Relaxed structures: Fe3Al4

One point defect at a time was put into Fe3Al4: Fe vacancy (next to 8 Al and 4 Fe); Fe vacancy (next to 7 Al and 5 Fe); C interstitial. The perfect cell has 42 atoms. Its lattice was held, and the atoms relaxed.

A neutral Fe vacancy (next to 8 Al and 4 Fe) in Fe3Al4 (C2/m), 42-atom cell, spin-polarized, relaxed in PBEsol:
{"group": "C2/m", "cell": {"a": 15.781, "b": 7.43, "c": 9.996, "beta": 111.15}, "sites": [["Al", "4i", 0.0396, 0, 0.7782], ["Al", "4i", 0.0441, 0.5, 0.2791], ["Al", "4i", 0.1733, 0, 0.1309], ["Al", "4i", 0.1747, 0.5, 0.6318], ["Al", "8j", 0.0748, 0.2987, 0.9648], ["Al", "8j", 0.0752, 0.2023, 0.464], ["Al", "8j", 0.2259, 0.1817, 0.8739], ["Al", "8j", 0.2272, 0.319, 0.3741], ["Fe", "2d", 0, 0.5, 0.5], ["Fe", "4i", 0.1509, 0, 0.6625], ["Fe", "4i", 0.1537, 0.5, 0.1623], ["Fe", "4i", 0.1782, 0, 0.3973], ["Fe", "4i", 0.1793, 0.5, 0.9], ["Fe", "8j", 0.0772, 0.2993, 0.7112], ["Fe", "8j", 0.0789, 0.2029, 0.21]]}

A neutral Fe vacancy (next to 7 Al and 5 Fe) in Fe3Al4 (C2/m), 42-atom cell, spin-polarized, relaxed in PBEsol:
41
Lattice="0 -7.4304 0 -2.8379 -3.7152 -7.3625 9.9963 0 0.0132" pbc="T T T"
Fe 7.121 -3.753 -7.323
Al -0.385 -3.617 -6.899
Al 4.618 -7.428 -6.734
Al 2.954 -9.653 -6.253
Al -2.05 -5.934 -6.256
Al 2.935 -5.219 -6.253
Fe 5.527 -9.647 -6.233
Al -2.022 -8.974 -6.227
Fe 0.547 -8.901 -6.177
Fe 0.477 -5.945 -6.25
Fe 5.501 -5.211 -6.2
Fe 6.393 -7.428 -5.118
Fe 1.387 -3.729 -5.144
Al 6.844 -3.707 -4.771
Fe -0.808 -7.407 -4.717
Al 1.846 -7.412 -4.747
Fe 4.189 -3.725 -4.74
Al 4.714 -8.79 -4.026
Al 4.654 -6.1 -4.013
Al -0.302 -5.037 -4.029
Al -0.259 -2.314 -4.013
Al 7.454 -8.769 -3.33
Al 7.442 -6.073 -3.328
Al 2.474 -2.404 -3.337
Al 2.38 -5.116 -3.2
Fe 3.031 -7.489 -2.627
Al 5.303 -3.734 -2.571
Fe 7.953 -3.705 -2.615
Al 0.438 -7.308 -2.472
Fe 0.727 -3.634 -2.289
Fe 5.765 -7.43 -2.233
Al 4.212 -5.936 -1.104
Fe 6.663 -5.201 -1.136
Al 9.281 -5.184 -1.095
Fe 6.642 -2.222 -1.146
Al 9.207 -2.208 -1.1
Fe 1.662 -1.538 -1.135
Al 4.207 -1.518 -1.104
Al 7.543 -7.423 -0.632
Al 2.437 -3.845 -0.632
Fe 4.967 -3.722 0.006

A neutral C interstitial in Fe3Al4 (C2/m), 42-atom cell, spin-polarized, relaxed in PBEsol:
43
Lattice="0 -7.4304 0 -2.8379 -3.7152 -7.3625 9.9963 0 0.0132" pbc="T T T"
Al 4.61 -7.378 -6.685
Al -0.336 -3.648 -6.734
Al 3.002 -5.086 -6.368
Al -2.052 -8.894 -6.256
Fe 0.473 -8.784 -6.266
Al -2.061 -5.892 -6.264
Fe 0.434 -5.935 -6.298
Al 2.922 -9.599 -6.236
Fe 5.495 -9.621 -6.21
Fe 5.502 -5.145 -6.211
Fe 6.412 -7.394 -5.104
Fe 1.43 -3.687 -5.071
C 1.525 -5.474 -4.949
Al 1.852 -7.441 -4.765
Al 6.869 -3.676 -4.794
Fe -0.893 -7.404 -4.69
Fe 4.216 -3.662 -4.715
Al -0.278 -2.294 -4.069
Al 4.7 -8.727 -4.027
Al 4.723 -6.043 -4.024
Al -0.369 -5.013 -4.041
Al 7.442 -8.753 -3.311
Al 7.423 -6.05 -3.291
Al 2.454 -2.33 -3.319
Al 2.495 -5.021 -3.235
Fe 7.999 -3.676 -2.651
Al 0.276 -7.385 -2.56
Fe 2.982 -7.419 -2.588
Al 5.351 -3.673 -2.585
Fe 0.717 -3.644 -2.257
Fe 5.738 -7.41 -2.213
Fe 1.648 -5.926 -1.127
Al 4.214 -5.899 -1.089
Al 9.215 -5.151 -1.084
Fe 6.657 -5.146 -1.105
Fe 6.658 -2.188 -1.127
Al 9.195 -2.176 -1.088
Al 4.2 -1.522 -1.136
Fe 1.645 -1.445 -1.141
Al 7.569 -7.375 -0.663
Al 2.499 -3.69 -0.687
Fe 0.01 -7.386 -0.006
Fe 5.009 -3.71 -0.049
